Relaxed surfaces of La3GaO6 (Cmc21)

Miller indices refer to the conventional cell with roughly a = 9.4 Å, b = 11.8 Å, c = 5.7 Å. A slab's termination, or an adsorbate's site, needn't be the most stable one. Unless it was free, the lattice is the bulk crystal's, which may come from another functional.

A (110) slab with H2O added as an adsorbate (Ga2H2La6O13), relaxed in r2SCAN with the first 10 atoms held:
23
Lattice="5.6844 0 0 0 7.5556 0 0 0 22.3347" pbc="T T F"
O 1.92 3.002 6.86
La 2.552 0.769 6.99
O 1.67 6.277 7.114
Ga 2.44 4.64 7.646
O 4.248 4.832 7.956
La 5.467 2.784 8.451
O 4.135 0.824 8.663
O 1.293 1.036 8.831
La 5.681 6.58 9.142
O 1.494 4.445 9.265
O 4.354 3.002 10.564
La 2.844 1.014 10.797
O 4.156 6.638 11.007
La 2.75 4.699 11.239
O 1.308 6.672 11.225
O 1.401 2.782 12.018
Ga 5.259 2.938 12.254
O 4.502 1.331 12.833
O 4.7 4.57 12.922
La 5.492 6.794 12.893
H 1.634 1.682 13.215
O 1.922 0.837 13.689
H 2.895 0.99 13.71

A (110) slab with H2O added as an adsorbate (Ga2H2La6O13), relaxed in r2SCAN with the first 10 atoms held:
23
Lattice="5.6844 0 0 0 7.5556 0 0 0 22.3347" pbc="T T F"
O 1.92 3.002 6.86
La 2.552 0.769 6.99
O 1.67 6.277 7.114
Ga 2.44 4.64 7.646
O 4.248 4.832 7.956
La 5.467 2.784 8.451
O 4.135 0.824 8.663
O 1.293 1.036 8.831
La 5.681 6.58 9.142
O 1.494 4.445 9.265
O 4.385 2.985 10.578
La 2.875 1.001 10.837
O 4.189 6.531 11.015
La 2.735 4.653 11.204
O 1.334 6.707 11.271
O 1.445 2.709 11.962
Ga 5.313 2.815 12.245
O 4.572 1.199 12.776
La 5.49 6.656 12.89
O 4.71 4.407 13.043
H 3.215 4.625 13.807
H 1.764 4.058 13.866
O 2.245 4.902 13.876
